Relaxed surfaces of Be2CuAlTe4 (I-42m)

Miller indices refer to the conventional cell with roughly a = 5.7 Å, c = 11.5 Å. A slab's termination, or an adsorbate's site, needn't be the most stable one. Unless it was free, the lattice is the bulk crystal's, which may come from another functional.

A (110) slab (3 Al, 6 Be, 3 Cu and 12 Te atoms), relaxed in r2SCAN+rVV10 with the first 8 atoms held:
24
Lattice="7.0576 0 0 -2.4013 6.6365 0 0 0 24.4256" pbc="T T F"
Be 3.529 0 11.215
Te 3.601 2.425 11.184
Be -1.201 3.318 11.215
Te -1.128 5.743 11.247
Cu 0 0 13.242
Te -0.127 2.526 13.242
Al 2.328 3.318 13.242
Te 2.237 5.897 13.242
Te 3.561 2.453 6.738
Te -1.213 5.803 6.928
Be 3.25 0.3 7.606
Be 5.48 3.478 7.606
Cu 2.506 3.194 8.967
Al -2.394 6.631 9.105
Te -0.015 2.593 9.186
Te 2.213 5.769 9.186
Te 3.599 2.427 15.338
Te -1.126 5.742 15.272
Be -1.17 3.294 15.362
Be 1.161 6.616 15.362
Al 6.679 0.266 16.833
Cu 1.997 3.551 16.83
Te -0.215 2.677 17.531
Te 2.066 5.928 17.531

A (101) slab (6 Al, 12 Be, 6 Cu and 24 Te atoms), relaxed in r2SCAN+rVV10:
48
Lattice="5.7326 0 0 0 12.8987 0 0 0 29.6659" pbc="T T F"
Te 4.166 10.729 7.336
Te 1.547 4.576 7.401
Cu 5.595 12.594 7.762
Be 2.612 3.038 8.727
Te 4.161 7.19 8.822
Be 5.377 9.204 8.767
Te 1.511 0.897 9.018
Al 0.139 5.295 9.402
Al 2.985 11.664 9.485
Te 4.406 3.251 10.248
Te 1.465 9.654 10.227
Be 2.911 7.729 10.862
Be 0.024 1.343 10.967
Te 1.454 5.934 11.591
Te 4.352 12.367 11.607
Cu 2.91 3.949 12.179
Cu 0.047 10.364 12.21
Te 1.504 1.931 12.819
Te 4.351 8.351 12.767
Be 2.893 0.044 13.517
Be 0.03 6.493 13.503
Te 4.279 4.67 14.2
Te 1.428 11.11 14.206
Al 2.904 9.056 14.812
Al 0.038 2.649 14.854
Te 4.294 0.595 15.46
Te 1.412 7.035 15.465
Be 0.026 11.661 16.149
Be 2.896 5.212 16.163
Te 4.371 9.774 16.847
Te 1.484 3.354 16.899
Cu 2.913 1.34 17.456
Cu 0.044 7.756 17.487
Te 4.32 5.771 18.075
Te 1.485 12.237 18.059
Be 2.89 10.361 18.699
Be 0.045 3.975 18.803
Te 4.332 2.051 19.439
Te 1.54 8.454 19.418
Al 0.119 0.04 20.18
Al 3.005 6.41 20.264
Te 4.377 10.808 20.648
Te 1.294 4.515 20.843
Be 2.511 2.501 20.899
Be 5.478 8.667 20.939
Cu 2.729 12.009 21.904
Te 1.3 0.976 22.33
Te 4.413 7.129 22.265

A (001) slab (3 Al, 6 Be, 3 Cu and 12 Te atoms), relaxed in r2SCAN+rVV10:
24
Lattice="5.7326 0 0 0 5.7326 0 0 0 31.5922" pbc="T T F"
Te 4.152 1.309 8.208
Te 1.581 4.424 8.208
Be 0 2.866 8.429
Cu 0 0 9.794
Al 2.866 2.866 9.872
Te 1.386 1.401 11.449
Te 4.346 4.332 11.449
Be 2.866 0 12.826
Be 0 2.866 12.839
Te 4.265 1.463 14.217
Te 1.468 4.27 14.217
Al 0 0 15.796
Cu 2.866 2.866 15.796
Te 1.468 1.463 17.376
Te 4.265 4.27 17.376
Be 2.866 0 18.766
Be 0 2.866 18.754
Te 4.346 1.401 20.144
Te 1.386 4.332 20.144
Al 2.866 2.866 21.72
Cu 0 0 21.798
Be 0 2.866 23.164
Te 1.581 1.309 23.384
Te 4.152 4.424 23.384

A (110) slab (5 Al, 10 Be, 5 Cu and 20 Te atoms), relaxed in r2SCAN+rVV10 with the first 16 atoms held:
40
Lattice="7.0576 0 0 -2.4013 6.6365 0 0 0 32.5326" pbc="T T F"
Cu 0 0 13.242
Te -0.127 2.526 13.242
Al 2.328 3.318 13.242
Te 2.237 5.897 13.242
Te -1.128 5.743 15.237
Be 3.529 0 15.269
Te 3.601 2.425 15.301
Be -1.201 3.318 15.269
Al 0 0 17.296
Te -0.091 2.578 17.296
Cu 2.328 3.318 17.296
Te 2.201 5.845 17.296
Be 3.529 0 19.322
Te 3.601 2.425 19.291
Be -1.201 3.318 19.322
Te -1.128 5.743 19.354
Te 3.546 2.464 6.662
Te -1.243 5.824 6.859
Be 3.215 0.322 7.555
Be 5.447 3.504 7.555
Cu 2.475 3.215 8.875
Al 7.025 0.023 9.025
Te -0.042 2.619 9.135
Te 2.179 5.785 9.135
Te 3.57 2.447 11.086
Be -1.199 3.333 11.189
Te -1.189 5.786 11.176
Be 1.114 6.63 11.189
Te -0.119 2.516 21.396
Al 2.354 3.3 21.401
Te 2.249 5.892 21.396
Cu -2.375 6.618 21.407
Te -1.107 5.728 23.426
Te 3.617 2.414 23.499
Be -1.154 3.281 23.516
Be 1.178 6.605 23.516
Al 6.698 0.253 24.992
Cu 2.018 3.536 24.995
Te -0.198 2.665 25.686
Te 2.083 5.916 25.686
